Relaxed structures from a DFT study of Ta(NMe2)5 adsorbed on bare cubic TaN(100), distorted

They can include metastable forms and reference structures, such as a clean host or a free molecule. Learned potentials proposed many of the starting structures, and made any amorphous part.

A slab (C10H30N53Ta49), relaxed in r2SCAN+rVV10 with the first 32 atoms held:
142
Lattice="12.4087 0 0 0 12.4087 0 0 0 29" pbc="T T F"
N 0 0 5
N 3.102 0 5
N 6.204 0 5
N 9.306 0 5
Ta 1.551 1.551 5
Ta 4.653 1.551 5
Ta 7.755 1.551 5
Ta 10.858 1.551 5
N 0 3.102 5
N 3.102 3.102 5
N 6.204 3.102 5
N 9.306 3.102 5
Ta 1.551 4.653 5
Ta 4.653 4.653 5
Ta 7.755 4.653 5
Ta 10.858 4.653 5
N 0 6.204 5
N 3.102 6.204 5
N 6.204 6.204 5
N 9.306 6.204 5
Ta 1.551 7.755 5
Ta 4.653 7.755 5
Ta 7.755 7.755 5
Ta 10.858 7.755 5
N 0 9.306 5
N 3.102 9.306 5
N 6.204 9.306 5
N 9.306 9.306 5
Ta 1.551 10.858 5
Ta 4.653 10.858 5
Ta 7.755 10.858 5
Ta 10.858 10.858 5
Ta 9.165 0.013 7.104
N 4.618 1.376 7.099
N 1.593 1.718 7.1
N 7.766 1.74 7.134
Ta 9.47 3.077 7.099
N 1.612 4.444 7.094
N 7.805 4.563 7.118
N 4.611 4.835 7.115
N 10.837 4.826 7.14
Ta 9.228 6.32 7.143
N 4.614 7.594 7.147
N 10.96 7.588 7.144
N 1.588 7.94 7.091
N 7.645 7.898 7.145
Ta 9.389 9.177 7.123
Ta 3.328 9.312 7.143
N 1.597 10.671 7.089
N 7.792 10.679 7.134
N 10.801 10.952 7.13
N 4.596 11.067 7.091
Ta 6.295 0.004 7.218
N 10.862 1.357 7.152
Ta 3.338 3.112 7.155
Ta 6.061 3.135 7.2
Ta 12.331 3.091 7.219
Ta 0.181 6.185 7.2
Ta 2.913 6.204 7.175
Ta 6.025 9.316 7.211
Ta 0.143 12.386 7.202
Ta 2.884 12.399 7.161
Ta 6.222 6.21 7.289
Ta 12.339 9.301 7.25
Ta 4.791 1.44 9.223
Ta 7.636 1.406 9.233
Ta 1.419 1.622 9.221
Ta 10.987 1.669 9.242
Ta 11.006 4.535 9.237
Ta 1.43 4.559 9.212
Ta 7.657 4.773 9.234
Ta 1.443 7.817 9.212
Ta 10.994 7.857 9.25
Ta 10.966 10.731 9.227
Ta 1.411 10.796 9.213
Ta 4.779 10.953 9.212
Ta 7.625 10.972 9.235
N 3.133 3.084 9.299
N 9.327 3.106 9.315
N 3.053 6.198 9.345
Ta 7.661 7.644 9.255
N 3.123 9.32 9.266
N 9.301 9.297 9.339
N 9.301 12.399 9.346
N 3.061 0.004 9.365
Ta 4.771 4.739 9.41
N 9.348 6.196 9.353
Ta 4.778 7.666 9.43
N 6.267 3.081 9.462
N 6.256 9.322 9.516
N 12.357 12.4 9.549
N 12.389 6.194 9.557
N 0.025 3.09 9.941
N 0.028 9.311 9.9
N 6.212 12.402 9.969
N 6.377 6.17 10.305
H 7.635 3.918 11.289
H 2.283 8.543 11.422
H 2.482 5.139 11.454
H 3.924 10.105 11.458
H 4.55 2.355 11.588
N 4.509 4.486 11.609
H 8.612 7.359 11.603
H 9.12 4.868 11.698
N 4.329 8.032 11.691
H 2.586 6.817 11.772
H 8.524 9.126 11.831
H 5.627 9.7 11.863
H 6.102 3.109 11.994
H 2.677 3.471 11.982
C 2.904 7.826 11.989
C 4.59 9.437 12.038
C 5.032 3.211 12.115
C 8.218 4.373 12.104
C 3.107 4.476 12.06
Ta 5.858 6.466 12.305
C 8.377 8.154 12.325
H 8.576 3.496 12.667
N 7.403 5.248 12.896
N 7.039 8.013 12.858
H 2.675 8.037 13.037
H 3.018 4.81 13.101
H 9.141 8.078 13.115
H 4.345 9.637 13.088
H 4.78 3.069 13.169
H 7.05 9.961 13.687
H 9.081 5.897 14.01
C 6.896 8.912 13.984
N 5 6.123 14.14
C 8.079 5.472 14.166
H 4.092 8.02 14.354
H 5.917 8.831 14.445
H 5.823 4.229 14.517
H 8.218 4.528 14.712
H 7.509 6.153 14.793
H 7.649 8.683 14.753
C 5.101 4.919 14.942
C 4.161 7.06 14.861
H 4.133 4.401 15.033
H 3.138 6.677 14.998
H 4.568 7.247 15.866
H 5.418 5.167 15.966

A slab (C10H30N53Ta49), relaxed in r2SCAN+rVV10 with the first 32 atoms held:
142
Lattice="12.4087 0 0 0 12.4087 0 0 0 29" pbc="T T F"
N 0 0 5
N 3.102 0 5
N 6.204 0 5
N 9.306 0 5
Ta 1.551 1.551 5
Ta 4.653 1.551 5
Ta 7.755 1.551 5
Ta 10.858 1.551 5
N 0 3.102 5
N 3.102 3.102 5
N 6.204 3.102 5
N 9.306 3.102 5
Ta 1.551 4.653 5
Ta 4.653 4.653 5
Ta 7.755 4.653 5
Ta 10.858 4.653 5
N 0 6.204 5
N 3.102 6.204 5
N 6.204 6.204 5
N 9.306 6.204 5
Ta 1.551 7.755 5
Ta 4.653 7.755 5
Ta 7.755 7.755 5
Ta 10.858 7.755 5
N 0 9.306 5
N 3.102 9.306 5
N 6.204 9.306 5
N 9.306 9.306 5
Ta 1.551 10.858 5
Ta 4.653 10.858 5
Ta 7.755 10.858 5
Ta 10.858 10.858 5
N 4.612 1.361 7.082
N 10.82 1.408 7.139
N 1.598 1.75 7.09
N 7.792 1.7 7.117
Ta 3.33 3.105 7.142
Ta 9.433 3.163 7.114
N 1.591 4.471 7.088
N 4.611 4.823 7.148
N 10.892 4.841 7.136
Ta 9.168 6.162 7.128
N 4.608 7.57 7.122
N 10.834 7.601 7.14
N 7.777 7.896 7.116
N 1.613 7.952 7.103
Ta 9.454 9.349 7.106
N 1.593 10.688 7.096
N 7.747 10.668 7.147
N 4.607 11.045 7.107
Ta 9.182 12.363 7.113
Ta 0.149 0.023 7.202
Ta 2.891 0.012 7.162
Ta 6.054 3.121 7.214
Ta 12.324 3.108 7.226
N 7.727 4.497 7.162
Ta 0.16 6.224 7.198
Ta 2.902 6.203 7.173
Ta 3.323 9.317 7.15
Ta 6.052 9.297 7.196
Ta 12.332 9.311 7.228
N 10.889 11.038 7.15
Ta 6.294 12.391 7.219
Ta 6.273 6.157 7.275
Ta 7.637 1.411 9.214
Ta 4.777 1.454 9.202
Ta 1.425 1.61 9.209
Ta 10.987 1.664 9.232
Ta 10.992 4.545 9.235
Ta 1.435 4.594 9.206
Ta 7.647 7.643 9.229
Ta 4.786 7.664 9.241
Ta 1.429 7.843 9.222
Ta 10.999 7.877 9.234
Ta 10.983 10.748 9.241
Ta 1.431 10.797 9.216
Ta 4.779 10.97 9.226
Ta 7.624 10.978 9.246
N 3.125 3.104 9.263
N 9.315 3.105 9.311
N 9.334 6.209 9.317
N 3.136 9.312 9.32
N 9.315 9.303 9.321
N 3.059 0.002 9.381
Ta 4.791 4.75 9.43
Ta 7.664 4.75 9.435
N 3.063 6.221 9.361
N 9.307 12.404 9.354
N 6.247 3.068 9.474
N 6.231 9.328 9.509
N 12.368 0.006 9.565
N 12.379 6.218 9.557
N 0.038 3.094 9.902
N 0.032 9.317 9.919
N 6.199 0.002 9.962
N 6.259 6.365 10.311
H 3.966 2.271 11.344
H 8.494 7.654 11.279
H 2.337 3.929 11.498
H 7.286 2.527 11.59
N 7.962 4.55 11.629
H 10.091 4.571 11.626
H 4.952 8.556 11.566
N 4.417 4.325 11.687
H 2.76 5.656 11.757
H 3.187 8.335 11.782
H 7.67 9.174 11.782
H 9.354 6.156 11.887
H 5.612 2.584 11.976
H 8.988 2.722 11.984
C 4.579 2.903 12.017
C 3.014 4.632 12.016
C 7.993 3.164 12.124
C 9.237 5.103 12.103
C 8.098 8.22 12.136
Ta 5.975 5.874 12.317
C 4.164 8.298 12.29
H 9.009 8.474 12.704
N 4.414 7.016 12.905
N 7.169 7.439 12.897
H 4.194 2.68 13.015
H 4.167 9.115 13.029
H 2.819 4.481 13.084
H 7.744 3.117 13.19
H 9.364 4.941 13.176
H 2.498 6.922 13.801
H 6.44 9.12 13.951
C 3.565 6.877 14.068
C 6.904 8.142 14.144
N 6.324 5.023 14.156
H 4.459 4.051 14.346
H 3.746 5.94 14.587
H 8.179 5.918 14.561
H 7.835 8.334 14.695
C 5.427 4.109 14.836
H 6.24 7.564 14.782
H 3.751 7.697 14.777
H 5.837 3.088 14.894
C 7.513 5.166 14.975
H 8.07 4.22 15.068
H 5.254 4.441 15.87
H 7.239 5.465 15.997

A slab (C10H30N53Ta49), relaxed in r2SCAN+rVV10 with the first 32 atoms held:
142
Lattice="12.4087 0 0 0 12.4087 0 0 0 29" pbc="T T F"
N 0 0 5
N 3.102 0 5
N 6.204 0 5
N 9.306 0 5
Ta 1.551 1.551 5
Ta 4.653 1.551 5
Ta 7.755 1.551 5
Ta 10.858 1.551 5
N 0 3.102 5
N 3.102 3.102 5
N 6.204 3.102 5
N 9.306 3.102 5
Ta 1.551 4.653 5
Ta 4.653 4.653 5
Ta 7.755 4.653 5
Ta 10.858 4.653 5
N 0 6.204 5
N 3.102 6.204 5
N 6.204 6.204 5
N 9.306 6.204 5
Ta 1.551 7.755 5
Ta 4.653 7.755 5
Ta 7.755 7.755 5
Ta 10.858 7.755 5
N 0 9.306 5
N 3.102 9.306 5
N 6.204 9.306 5
N 9.306 9.306 5
Ta 1.551 10.858 5
Ta 4.653 10.858 5
Ta 7.755 10.858 5
Ta 10.858 10.858 5
N 4.755 7.636 7.047
N 4.637 1.363 7.141
N 10.8 1.384 7.104
N 7.797 1.742 7.1
Ta 3.258 3.102 7.106
N 7.816 4.471 7.104
N 1.616 4.559 7.134
N 4.627 4.845 7.139
N 10.806 4.859 7.107
N 10.837 7.575 7.1
N 1.419 7.917 7.095
N 7.724 7.973 7.069
N 1.55 10.678 7.117
N 7.748 10.655 7.112
N 4.611 10.934 7.126
N 10.768 11.06 7.11
Ta 2.955 12.397 7.116
Ta 9.068 12.397 7.143
Ta 0.069 0.012 7.21
N 1.566 1.734 7.152
Ta 6.109 3.1 7.215
Ta 9.525 3.123 7.156
Ta 12.283 3.133 7.194
Ta 6.364 6.222 7.221
Ta 9.094 6.24 7.152
Ta 3.031 6.352 7.163
Ta 3.188 9.191 7.157
Ta 9.488 9.294 7.156
Ta 12.21 9.334 7.178
Ta 6.33 12.38 7.208
Ta 0.083 6.207 7.278
Ta 6.059 9.307 7.408
Ta 1.408 1.441 9.245
Ta 10.975 1.466 9.222
Ta 7.642 1.633 9.211
Ta 4.771 1.677 9.24
Ta 4.779 4.533 9.248
Ta 7.631 4.54 9.212
Ta 1.454 4.744 9.225
Ta 10.958 4.689 9.218
Ta 1.48 7.655 9.243
Ta 7.709 7.723 9.218
Ta 10.973 7.713 9.211
Ta 7.637 10.855 9.226
Ta 1.396 10.992 9.213
Ta 10.968 10.97 9.22
N 3.07 0.008 9.33
N 3.024 9.34 9.346
N 9.352 9.338 9.337
N 9.257 0.019 9.374
N 3.105 3.1 9.35
N 9.34 3.089 9.372
N 3.127 6.175 9.379
N 9.285 6.174 9.378
N 6.143 0.011 9.503
N 6.163 6.185 9.507
Ta 4.706 7.867 9.46
N 12.403 9.321 9.506
Ta 4.713 10.716 9.469
N 0.035 3.106 9.56
N 6.315 9.267 9.714
N 12.361 6.187 9.788
N 6.235 3.078 9.933
N 12.384 0.011 9.96
H 2.036 8.921 11.247
H 8.49 8.318 11.262
H 7.289 6.923 11.395
H 1.413 7.231 11.523
H 4.83 4.627 11.665
N 4.646 10.65 11.708
H 3.306 12.308 11.819
H 3.453 5.75 11.888
C 7.861 7.691 11.934
H 2.519 10.722 11.858
H 5.624 0.109 12.048
C 1.778 8.182 12.004
H 6.698 11.113 11.97
C 3.402 11.278 12.187
C 5.718 11.455 12.313
C 4.314 5.311 12.383
H 8.603 7.147 12.539
H 0.89 8.56 12.536
Ta 4.929 8.31 12.631
N 6.981 8.528 12.711
H 6.885 4.984 12.796
N 5.236 6.318 12.854
N 2.891 7.938 12.863
H 8.452 10.038 12.873
H 3.983 4.645 13.193
H 3.381 11.32 13.277
H 5.688 11.372 13.406
C 6.343 5.636 13.502
C 7.813 9.408 13.512
H 1.956 6.241 13.71
H 7.048 6.339 13.936
C 2.422 7.189 14.019
H 7.211 10.059 14.138
H 8.492 8.829 14.157
H 5.968 4.986 14.304
N 4.778 9.039 14.536
H 2.852 9.869 14.502
H 1.657 7.747 14.578
H 3.244 6.957 14.694
H 6.493 7.972 15.158
C 3.707 9.783 15.169
H 4.027 10.794 15.463
C 5.671 8.548 15.574
H 3.372 9.277 16.086
H 6.097 9.37 16.168
H 5.124 7.898 16.274

The free adsorbate (C10H30N5Ta), relaxed in r2SCAN+rVV10:
46
C10H30N5Ta
Ta -0.014 -0.007 0.047
C -1.061 -2.732 -0.865
N -0.896 -1.334 -1.203
C -1.365 -1.07 -2.544
H -0.65 -2.947 0.122
H -2.126 -3.005 -0.858
H -0.563 -3.399 -1.585
H -1.31 -0.004 -2.769
H -2.407 -1.397 -2.675
H -0.767 -1.607 -3.297
C 2.615 -1.08 1.032
N 1.589 -1.275 0.021
C 2.062 -2.2 -0.982
H 2.861 -2.031 1.526
H 2.283 -0.377 1.798
H 3.547 -0.69 0.597
H 1.35 -2.275 -1.801
H 2.224 -3.205 -0.565
H 3.029 -1.875 -1.399
C -1.302 2.55 -1.361
N -1.414 1.354 -0.558
C -2.813 0.988 -0.415
H -0.259 2.778 -1.568
H -1.759 3.419 -0.863
H -1.824 2.432 -2.324
H -3.377 1.791 0.081
H -2.922 0.081 0.181
H -3.29 0.811 -1.39
C -0.353 -1.479 2.703
N -0.619 -0.285 1.918
C -1.392 0.674 2.688
H 0.269 -2.178 2.146
H -1.289 -1.986 2.977
H 0.168 -1.224 3.637
H -0.837 1.004 3.576
H -1.634 1.548 2.086
H -2.333 0.226 3.037
C 1.131 2.762 0.662
N 1.307 1.523 -0.066
C 2.477 1.586 -0.912
H 0.214 2.742 1.252
H 1.974 2.931 1.348
H 1.078 3.637 -0.004
H 2.373 2.353 -1.696
H 3.376 1.846 -0.333
H 2.651 0.627 -1.401

A slab (C10H30N53Ta49), relaxed in rev-vdW-DF2 with the first 32 atoms held:
142
Lattice="12.4534 0 0 0 12.4534 0 0 0 29.1044" pbc="T T F"
N 0 0 5.018
N 3.113 0 5.018
N 6.226 0 5.018
N 9.339 0 5.018
Ta 1.557 1.557 5.018
Ta 4.67 1.557 5.018
Ta 7.783 1.557 5.018
Ta 10.897 1.557 5.018
N 0 3.113 5.018
N 3.113 3.113 5.018
N 6.226 3.113 5.018
N 9.339 3.113 5.018
Ta 1.557 4.67 5.018
Ta 4.67 4.67 5.018
Ta 7.783 4.67 5.018
Ta 10.897 4.67 5.018
N 0 6.226 5.018
N 3.113 6.226 5.018
N 6.226 6.226 5.018
N 9.339 6.226 5.018
Ta 1.557 7.783 5.018
Ta 4.67 7.783 5.018
Ta 7.783 7.783 5.018
Ta 10.897 7.783 5.018
N 0 9.339 5.018
N 3.113 9.339 5.018
N 6.226 9.339 5.018
N 9.339 9.339 5.018
Ta 1.557 10.897 5.018
Ta 4.67 10.897 5.018
Ta 7.783 10.897 5.018
Ta 10.897 10.897 5.018
N 4.648 1.382 7.132
N 1.584 4.483 7.141
N 7.788 4.513 7.145
N 4.641 4.828 7.144
N 1.578 7.97 7.134
N 1.574 10.723 7.149
N 4.647 11.074 7.125
Ta 0.118 0 7.25
Ta 2.943 0.001 7.18
N 10.883 1.39 7.154
N 1.579 1.733 7.155
N 7.804 1.728 7.153
Ta 3.312 3.113 7.178
Ta 6.089 3.127 7.235
Ta 9.499 3.114 7.159
Ta 12.35 3.109 7.246
N 10.89 4.842 7.158
Ta 0.128 6.224 7.242
Ta 2.974 6.229 7.205
Ta 9.196 6.229 7.174
N 4.638 7.638 7.177
N 10.893 7.61 7.158
N 7.781 7.94 7.175
Ta 3.307 9.344 7.164
Ta 9.485 9.329 7.164
Ta 12.345 9.343 7.247
N 7.801 10.723 7.164
N 10.882 11.056 7.151
Ta 9.196 12.448 7.155
Ta 6.327 12.45 7.245
Ta 6.259 6.232 7.274
Ta 6.09 9.328 7.253
Ta 1.465 4.697 9.246
Ta 1.476 7.749 9.24
Ta 4.765 10.95 9.248
Ta 7.684 1.433 9.268
Ta 1.455 1.515 9.271
Ta 4.77 1.468 9.257
Ta 10.985 1.593 9.259
N 3.138 3.111 9.333
Ta 10.995 4.628 9.263
Ta 7.693 4.774 9.27
Ta 7.687 7.677 9.294
Ta 10.999 7.829 9.261
N 3.129 9.342 9.297
Ta 10.978 10.87 9.256
Ta 1.449 10.957 9.265
Ta 7.683 10.988 9.28
N 9.348 3.115 9.37
N 3.071 6.229 9.447
N 9.368 6.228 9.425
N 9.35 9.33 9.379
N 9.345 12.449 9.437
N 6.271 3.085 9.499
Ta 4.767 4.741 9.457
Ta 4.779 7.704 9.482
N 3.081 12.451 9.466
N 6.278 9.35 9.559
N 12.41 0.004 9.734
N 0.042 3.11 9.701
N 12.416 6.227 9.691
N 0.044 9.35 9.68
N 6.221 12.441 9.893
N 6.4 6.199 10.326
H 7.678 3.971 11.338
H 2.283 8.512 11.426
H 3.955 10.179 11.482
H 4.59 2.347 11.649
H 2.514 5.173 11.56
N 4.545 4.488 11.658
H 8.696 7.437 11.69
N 4.359 8.096 11.747
H 9.215 4.826 11.813
H 8.604 9.211 11.936
H 5.674 9.765 11.887
H 6.158 3.112 12.018
H 2.701 3.474 12.029
H 2.648 6.84 11.994
C 3.148 4.479 12.137
C 2.938 7.886 12.076
C 4.628 9.509 12.07
C 5.083 3.217 12.165
C 8.261 4.388 12.185
Ta 5.914 6.524 12.349
C 8.447 8.228 12.422
H 8.54 3.479 12.761
N 7.09 8.083 12.923
N 7.475 5.316 12.95
H 2.707 8.225 13.099
H 4.384 9.731 13.126
H 4.853 3.078 13.233
H 3.081 4.777 13.199
H 9.195 8.147 13.238
H 7.086 10.041 13.753
C 6.921 8.985 14.048
H 9.182 5.924 14.061
C 8.156 5.541 14.223
N 5.049 6.171 14.193
H 4.121 8.069 14.424
H 5.926 8.908 14.493
H 5.893 4.271 14.559
H 8.257 4.596 14.792
H 7.606 6.26 14.84
H 7.664 8.755 14.84
C 4.195 7.097 14.921
C 5.17 4.964 14.997
H 3.165 6.702 15.049
H 4.199 4.437 15.107
H 4.597 7.275 15.939
H 5.504 5.217 16.024

A slab (C10H30N53Ta49), relaxed in vdW-DF2 with the first 32 atoms held:
142
Lattice="12.7711 0 0 0 12.7711 0 0 0 29.8468" pbc="T T F"
N 0 0 5.146
N 3.193 0 5.146
N 6.385 0 5.146
N 9.578 0 5.146
Ta 1.596 1.596 5.146
Ta 4.789 1.596 5.146
Ta 7.981 1.596 5.146
Ta 11.175 1.596 5.146
N 0 3.193 5.146
N 3.193 3.193 5.146
N 6.385 3.193 5.146
N 9.578 3.193 5.146
Ta 1.596 4.789 5.146
Ta 4.789 4.789 5.146
Ta 7.981 4.789 5.146
Ta 11.175 4.789 5.146
N 0 6.385 5.146
N 3.193 6.385 5.146
N 6.385 6.385 5.146
N 9.578 6.385 5.146
Ta 1.596 7.981 5.146
Ta 4.789 7.981 5.146
Ta 7.981 7.981 5.146
Ta 11.175 7.981 5.146
N 0 9.578 5.146
N 3.193 9.578 5.146
N 6.385 9.578 5.146
N 9.578 9.578 5.146
Ta 1.596 11.175 5.146
Ta 4.789 11.175 5.146
Ta 7.981 11.175 5.146
Ta 11.175 11.175 5.146
Ta 9.511 0.108 7.327
N 4.749 1.431 7.32
N 1.655 1.758 7.328
Ta 9.67 3.054 7.318
N 1.665 4.576 7.311
N 8.033 4.709 7.338
N 11.124 4.889 7.35
N 4.739 4.995 7.315
Ta 9.529 6.534 7.343
N 1.638 8.147 7.317
Ta 9.636 9.413 7.331
N 1.661 10.97 7.313
N 8.04 11.056 7.344
N 11.122 11.252 7.348
N 4.729 11.376 7.302
N 11.265 1.418 7.396
N 7.904 1.756 7.357
Ta 3.453 3.217 7.385
Ta 6.205 3.24 7.419
Ta 0.194 6.348 7.409
Ta 2.983 6.373 7.394
N 4.742 7.815 7.372
N 11.29 7.823 7.383
N 7.858 8.103 7.376
Ta 3.441 9.576 7.373
Ta 6.19 9.585 7.42
Ta 0.19 12.736 7.41
Ta 2.951 12.754 7.378
Ta 6.451 0.006 7.488
Ta 12.727 3.171 7.492
Ta 12.724 9.565 7.504
Ta 6.372 6.394 7.557
Ta 7.862 1.425 9.547
Ta 4.963 1.457 9.533
Ta 1.454 1.699 9.545
Ta 11.318 4.628 9.53
Ta 1.434 4.671 9.518
Ta 7.837 4.931 9.514
Ta 1.453 8.069 9.517
N 3.198 9.566 9.537
Ta 11.308 11.02 9.531
Ta 1.432 11.052 9.538
Ta 4.952 11.3 9.509
Ta 7.85 11.313 9.525
N 3.193 0.001 9.583
Ta 11.337 1.728 9.57
N 3.205 3.192 9.564
N 9.618 3.178 9.574
N 3.149 6.376 9.609
N 9.568 6.367 9.591
Ta 7.851 7.852 9.558
Ta 11.336 8.117 9.572
N 9.607 9.564 9.595
N 9.569 12.749 9.603
N 6.46 3.168 9.733
Ta 4.898 4.875 9.77
N 12.725 6.366 9.794
Ta 4.929 7.859 9.777
N 6.446 9.595 9.772
N 12.739 12.753 9.793
N 0.024 3.185 10.298
N 0.023 9.575 10.29
N 6.406 12.76 10.312
N 6.631 6.358 10.696
H 8.085 4.107 11.75
H 2.522 8.712 11.928
H 4.213 10.327 11.881
H 4.8 2.433 12.041
N 4.74 4.585 12.012
H 2.695 5.255 11.961
N 4.605 8.226 12.1
H 2.853 6.999 12.24
H 9.1 7.576 12.173
H 6.366 3.208 12.31
H 5.908 9.916 12.266
H 2.891 3.578 12.446
H 9.591 4.747 12.445
H 9.021 9.332 12.416
C 5.308 3.3 12.514
C 3.333 4.579 12.528
C 3.168 8.006 12.467
C 4.874 9.655 12.454
C 8.573 4.395 12.683
Ta 6.245 6.655 12.79
C 8.847 8.357 12.892
H 8.681 3.459 13.257
N 7.8 5.399 13.405
N 7.447 8.231 13.352
H 2.992 8.192 13.528
H 4.643 9.848 13.508
H 5.142 3.187 13.588
H 3.293 4.884 13.579
H 9.547 8.272 13.736
H 7.438 10.209 14.152
C 7.251 9.173 14.469
H 9.503 5.95 14.566
N 5.323 6.324 14.648
C 8.467 5.614 14.712
H 4.425 8.241 14.919
H 6.247 9.12 14.873
H 6.085 4.372 14.999
H 8.509 4.679 15.286
H 7.94 6.358 15.303
H 7.956 8.948 15.283
C 5.395 5.082 15.443
C 4.486 7.272 15.404
H 4.41 4.599 15.536
H 3.459 6.895 15.536
H 4.903 7.43 16.41
H 5.737 5.304 16.465
